Relaxed crystal structures

KAg(CO3)F (Pmc21), relaxed in r2SCAN:
{"group": "Pmc2_1", "cell": {"a": 4.342, "b": 5.2, "c": 9.027}, "sites": [["K", "2a", 0, 0.2181, 0], ["Ag", "2b", 0.5, 0.2828, 0.3452], ["C", "2b", 0.5, 0.278, 0.6678], ["O", "2b", 0.5, 0.1154, 0.5599], ["O", "2b", 0.5, 0.2003, 0.8002], ["O", "2b", 0.5, 0.4785, 0.1366], ["F", "2a", 0, 0.2895, 0.3473]]}

KAg(CO3)F (Ima2), relaxed in r2SCAN:
{"group": "Ima2", "cell": {"a": 8.708, "b": 5.21, "c": 8.937}, "sites": [["K", "4a", 0, 0, 0], ["Ag", "4b", 0.25, 0.0192, 0.3438], ["C", "4b", 0.25, 0.0311, 0.6704], ["O", "4b", 0.25, 0.8637, 0.5642], ["O", "4b", 0.25, 0.961, 0.8054], ["O", "4b", 0.25, 0.227, 0.1355], ["F", "4a", 0, 0, 0.3414]]}

K2Sr2CuO2(CO3)2 (Cmce), relaxed in r2SCAN:
{"group": "Cmce", "cell": {"a": 25.978, "b": 5.567, "c": 5.567}, "sites": [["Cu", "4a", 0, 0, 0], ["Sr", "8d", 0.4345, 0, 0], ["K", "8d", 0.3005, 0, 0], ["C", "8d", 0.1476, 0, 0], ["O", "8d", 0.1972, 0, 0], ["O", "16g", 0.123, 0.1423, 0.1423], ["O", "8f", 0, 0.252, 0.252]]}

K2Ca2CuO2(CO3)2 (Cmce), relaxed in r2SCAN:
{"group": "Cmce", "cell": {"a": 25.076, "b": 5.448, "c": 5.448}, "sites": [["Cu", "4a", 0, 0, 0], ["Ca", "8d", 0.4379, 0, 0], ["K", "8d", 0.302, 0, 0], ["C", "8d", 0.1426, 0, 0], ["O", "8d", 0.1942, 0, 0], ["O", "16g", 0.1173, 0.1456, 0.1456], ["O", "8f", 0, 0.2521, 0.2521]]}

K2Ca3Cu2O4(CO3)2 (Cmce), relaxed in r2SCAN:
{"group": "Cmce", "cell": {"a": 31.397, "b": 5.439, "c": 5.439}, "sites": [["Cu", "8d", 0.0493, 0, 0], ["Ca", "4b", 0.5, 0, 0], ["Ca", "8d", 0.4001, 0, 0], ["K", "8d", 0.2916, 0, 0], ["C", "8d", 0.1642, 0, 0], ["O", "8d", 0.2053, 0, 0], ["O", "16g", 0.144, 0.1458, 0.1458], ["O", "16g", 0.0506, 0.2512, 0.2512]]}

K4Ag(CO3)2F2 (Cmce), relaxed in r2SCAN:
{"group": "Cmce", "cell": {"a": 25.612, "b": 6.043, "c": 6.041}, "sites": [["Ag", "4a", 0, 0, 0], ["K", "8d", 0.4291, 0, 0], ["K", "8d", 0.3033, 0, 0], ["C", "8d", 0.1505, 0, 0], ["O", "8d", 0.201, 0, 0], ["O", "16g", 0.126, 0.1306, 0.1311], ["F", "8f", 0, 0.2505, 0.2505]]}

KLaCuO2(CO3) (P4bm), relaxed in r2SCAN:
{"group": "P4bm", "cell": {"a": 5.56, "c": 7.586}, "sites": [["La", "2a", 0, 0, 0.195], ["K", "2a", 0, 0, 0.7127], ["Cu", "2b", 0.5, 0, 0.9765], ["C", "2b", 0.5, 0, 0.4816], ["O", "2b", 0.5, 0, 0.6484], ["O", "4c", 0.1422, 0.6422, 0.3942], ["O", "4c", 0.2523, 0.7523, 0.0089]]}

K2CuCd2O2(CO3)2 (Cmce), relaxed in r2SCAN:
{"group": "Cmce", "cell": {"a": 24.8, "b": 5.431, "c": 5.431}, "sites": [["Cu", "4a", 0, 0, 0], ["Cd", "8d", 0.4387, 0, 0], ["K", "8d", 0.3031, 0, 0], ["C", "8d", 0.1417, 0, 0], ["O", "8d", 0.1937, 0, 0], ["O", "16g", 0.1163, 0.1469, 0.1469], ["O", "8f", 0, 0.2517, 0.252]]}

K2Ca2CuO2(CO3)2 (Ccce), relaxed in r2SCAN:
{"group": "Ccce", "origin": 1, "cell": {"a": 25.09, "b": 5.447, "c": 5.447}, "sites": [["Cu", "4a", 0, 0, 0], ["Ca", "8e", 0.4378, 0, 0], ["K", "8e", 0.302, 0, 0], ["C", "8e", 0.1427, 0, 0], ["O", "8e", 0.1942, 0, 0], ["O", "16i", 0.1174, 0.1456, 0.1456], ["O", "8d", 0, 0.25, 0.25]]}

K2Ca2CuO2(CO3)2 (Fmmm), relaxed in r2SCAN:
{"group": "Fmmm", "cell": {"a": 25.823, "b": 5.487, "c": 5.59}, "sites": [["Cu", "4a", 0, 0, 0], ["Ca", "8g", 0.4409, 0, 0], ["K", "8g", 0.2984, 0, 0], ["C", "8g", 0.1432, 0, 0], ["O", "8g", 0.1935, 0, 0], ["O", "16o", 0.1184, 0.2017, 0], ["O", "8c", 0, 0.25, 0.25]]}
